Relaxed structures: Im-3m Fe(100) on Fm-3m TiN(100)

1 cell of Fe(100) on 1 of TiN(100), with [010] along [011]; the film is strained by +4.8% and +4.8% in the plane and −5.3% along its normal. The learned potential PET-MAD placed the film on the substrate, for up to three pairs of terminations. DFT then relaxed up to 6 Å on each side of the interface, with the rest of the substrate held and the rest of the film rigid, and the same atoms of each slab alone.

The interface (Fe9N6Ti6), relaxed in r2SCAN+rVV10:
21
Lattice="2.9929 0 0 0 2.9929 0 0 0 38.4" pbc="T T F"
N 0.001 2.993 7.573
Ti 1.496 1.494 7.756
N 1.496 1.495 9.736
Ti 2.991 2.991 9.757
Ti 1.494 1.496 11.837
N 2.992 2.992 11.866
Ti 2.992 0.001 13.957
N 1.495 1.497 13.956
N 2.992 0.002 16.1
Ti 1.496 1.499 16.066
N 1.496 1.499 18.141
Ti 0 0.003 18.23
Fe 1.498 1.501 20.062
Fe 0.002 0.005 21.33
Fe 1.499 1.503 22.7
Fe 0.003 0.006 24.038
Fe 1.499 1.503 25.393
Fe 0.003 0.006 26.745
Fe 1.499 1.503 28.096
Fe 0.003 0.006 29.448
Fe 1.499 1.503 30.8

The strained slab of Im-3m Fe(100) alone (Fe9), relaxed in r2SCAN+rVV10:
9
Lattice="2.9929 0 0 0 2.9929 0 0 0 24" pbc="T T F"
Fe 1.501 1.5 6.654
Fe 0.005 0.004 7.906
Fe 1.501 1.5 9.292
Fe 0.005 0.003 10.645
Fe 1.501 1.5 12
Fe 0.005 0.003 13.352
Fe 1.501 1.5 14.703
Fe 0.005 0.003 16.055
Fe 1.501 1.5 17.406
